Relaxed surfaces of Te6Sb3As (R3m)

Miller indices refer to the conventional cell with roughly a = 4.2 Å, c = 62.6 Å. A slab's termination, or an adsorbate's site, needn't be the most stable one. Unless it was free, the lattice is the bulk crystal's, which may come from another functional.

A (0001) slab (1 As, 3 Sb and 6 Te atoms), relaxed in r2SCAN with the first 4 atoms held:
10
Lattice="4.2445 0 0 -2.1223 3.6758 0 0 0 32.0903" pbc="T T F"
Sb 0 0 12.884
Te 0 2.451 14.6
Te 2.122 1.225 17.921
Sb 0 0 19.652
Te 0 0 7.151
Sb 0 2.451 8.861
Te 2.122 1.225 10.874
Te 0 2.451 21.643
As 2.122 1.225 23.447
Te 0 0 24.934

A (11-20) slab (5 As, 15 Sb and 30 Te atoms), relaxed in r2SCAN with the first 10 atoms held:
50
Lattice="7.3517 0 0 2.4506 21.113 0 0 0 22.769" pbc="T T F"
Te 7.352 0.124 11.385
Sb 2.451 1.839 11.385
Te 4.901 3.855 11.385
Sb 7.352 5.868 11.385
Te 2.451 7.584 11.385
Te 4.901 10.905 11.385
Sb 7.352 12.636 11.385
Te 2.451 14.644 11.385
As 4.901 16.439 11.385
Te 7.352 17.934 11.385
Te 7.229 0.322 7.038
Te 4.902 3.883 7.121
Te 2.608 7.472 7.078
Te 4.889 11.07 7.097
Te 2.613 14.68 7.118
Sb 2.207 1.865 7.183
Sb 7.598 5.991 7.211
Sb 7.227 12.65 7.203
As 5.319 16.713 7.594
Te 7.332 18.253 8.172
Te 8.562 10.967 9.029
As 8.989 16.129 9.038
Sb 6.007 1.975 9.065
Te 1.212 3.912 9.061
Sb 3.817 5.81 9.094
Te 3.545 0.268 9.174
Te 6.227 7.551 9.217
Sb 3.679 12.603 9.153
Te 6.265 14.57 9.329
Te 3.76 17.961 9.26
Te 6.265 14.57 13.44
Te 3.76 17.961 13.509
Te 3.545 0.268 13.595
Te 6.227 7.551 13.552
Sb 3.679 12.603 13.616
Sb 6.007 1.975 13.704
Te 1.212 3.912 13.708
Sb 3.817 5.81 13.675
Te 8.562 10.967 13.74
As 8.989 16.129 13.731
Te 7.332 18.253 14.597
As 5.319 16.713 15.175
Sb 2.207 1.865 15.586
Te 4.902 3.883 15.648
Sb 7.598 5.991 15.558
Sb 7.227 12.65 15.566
Te 7.229 0.322 15.731
Te 2.608 7.472 15.691
Te 4.889 11.07 15.672
Te 2.613 14.68 15.651

A (1 0 -1 10) slab (8 As, 24 Sb and 48 Te atoms), relaxed in r2SCAN with the first 20 atoms held:
80
Lattice="8.489 0 0 0 24.4108 0 0 0 27.004" pbc="T T F"
Te 0 14.352 13.097
Te 4.245 14.352 13.097
Te 2.122 1.952 13.21
Te 6.367 1.952 13.21
Sb 2.122 16.464 13.287
Sb 6.367 16.464 13.287
Te 0 18.816 13.339
Te 4.245 18.816 13.339
Sb 0 4.051 13.408
Sb 4.245 4.051 13.408
Te 2.122 6.409 13.456
Te 6.367 6.409 13.456
Sb 0 8.765 13.506
Sb 4.245 8.765 13.506
As 2.122 20.983 13.498
As 6.367 20.983 13.498
Te 2.122 10.865 13.704
Te 6.367 10.865 13.704
Te 0 22.892 13.808
Te 4.245 22.892 13.808
Sb 8.478 5.461 7.281
Te 2.157 7.223 7.492
Te 6.259 7.154 7.484
As 6.432 18.234 7.5
Te 0.251 19.47 7.711
Te 4.537 20.074 7.801
Te 6.426 17.215 9.93
Te 8.473 4.605 9.991
Te 2.121 12.389 9.951
Te 6.396 12.37 9.959
Te 4.217 24.343 10.107
Te 8.468 24.349 10.076
Sb 4.279 14.205 10.199
Sb 0.057 14.363 10.209
Sb 2.118 1.828 10.306
Sb 6.322 1.864 10.312
Sb 6.291 6.808 10.293
Sb 2.146 6.864 10.298
Te 2.185 16.982 10.308
As 0.316 18.919 10.31
Te 4.222 4.515 10.438
As 4.405 19.539 10.391
Te 4.235 9.004 10.607
Te 8.473 9 10.667
Te 2.156 21.166 10.754
Te 6.373 21.297 10.861
Te 6.379 16.119 16.14
Te 8.482 3.767 16.288
Te 2.132 16.155 16.431
Sb 0.083 18.243 16.395
Sb 4.181 18.239 16.405
Sb 2.19 5.881 16.544
Sb 6.288 5.884 16.541
Te 4.244 3.808 16.592
As 4.362 22.905 16.586
As 8.338 22.868 16.611
Te 6.366 0.294 16.748
Sb 2.014 10.807 16.706
Sb 6.468 10.81 16.696
Te 2.13 20.554 16.678
Te 6.379 20.641 16.704
Te 2.145 0.261 16.77
Te 4.242 8.246 16.793
Te 0 8.315 16.803
Te 4.242 12.804 16.949
Te 8.488 12.813 16.871
Te 4.272 18.102 19.428
Te 8.484 18.108 19.435
As 2.134 24.281 19.434
Sb 6.38 20.001 19.481
Sb 2.126 20.409 19.521
Te 2.123 5.831 19.568
Te 6.358 5.844 19.571
Sb 0.002 7.708 19.592
Sb 4.247 8.154 19.644
Te 0.088 22.667 19.702
Te 4.166 22.672 19.72
Sb 4.241 12.238 19.79
Te 2.142 10.412 19.925
Te 6.337 10.405 19.929

A (10-17) slab (8 As, 24 Sb and 48 Te atoms), relaxed in r2SCAN with the first 30 atoms held:
80
Lattice="8.489 0 0 -2.1223 22.7886 0 0 0 27.9022" pbc="T T F"
Te 2.122 0.343 11.876
Te 6.367 0.343 11.876
Sb 0 2.67 12.254
Sb 4.245 2.67 12.254
Te 0 8.258 12.628
Te 4.245 8.258 12.628
Te 2.122 4.721 12.743
Te 6.367 4.721 12.743
Sb 2.122 10.324 13.112
Sb 6.367 10.324 13.112
Te 0 12.645 13.491
Te 4.245 12.645 13.491
As 2.122 14.769 13.951
As 6.367 14.769 13.951
Te 2.122 20.137 14.416
Te 6.367 20.137 14.416
Te 0 16.616 14.523
Te 4.245 16.616 14.523
Sb 0 22.187 14.905
Sb 4.245 22.187 14.905
Te 0 1.727 15.282
Te 4.245 1.727 15.282
Sb 2.122 4.053 15.659
Sb 6.367 4.053 15.659
Te 2.122 9.642 16.034
Te 6.367 9.642 16.034
Te 0 6.104 16.149
Te 4.245 6.104 16.149
Sb 0 11.707 16.517
Sb 4.245 11.707 16.517
As 2.081 12.531 7.618
Te 6.376 17.027 7.739
Te 2.159 16.952 7.842
Te 4.298 13.898 7.907
Te 0.021 14.146 8.038
Sb 0.049 18.858 8.173
Sb 4.243 18.899 8.169
Te 2.131 21.602 8.446
Te 6.38 21.576 8.444
Sb 2.136 0.92 9.045
Sb 6.368 0.905 9.041
Te 2.154 6.702 9.301
Te 6.372 6.688 9.311
Te 4.25 3.135 9.445
Te 0.006 3.143 9.456
Sb 0.031 8.503 9.749
Sb 4.307 8.63 9.766
Te 2.17 11.401 10.018
Te 6.409 11.258 10.157
As 4.495 13.106 10.488
As 0.072 13.673 10.678
Te -0.007 18.694 11.047
Te 4.254 18.697 11.035
Te 6.388 15.31 11.246
Sb 6.38 20.759 11.313
Te 2.091 15.421 11.358
Sb 2.123 20.763 11.383
Te 2.128 14.043 17.137
Te 6.368 13.954 17.069
As 0.088 16.327 17.298
As 4.099 16.285 17.357
Te 2.112 18.091 17.656
Te 6.378 18.059 17.701
Te 0.01 21.721 17.709
Te 4.231 21.719 17.708
Sb -0.001 1.207 18.126
Sb 4.244 1.152 18.119
Te 2.121 3.258 18.699
Te 6.365 3.262 18.698
Sb -0.002 5.857 19.019
Sb 4.238 5.879 19.022
Te 6.365 7.726 19.535
Te 2.115 7.751 19.468
Te 4.25 11.131 19.479
Te -0.016 11.153 19.486
Sb 2.135 13.009 19.787
Sb 6.379 13.442 19.852
Te 4.31 15.689 20.314
As 6.377 17.301 20.292
Te -0.083 15.659 20.355
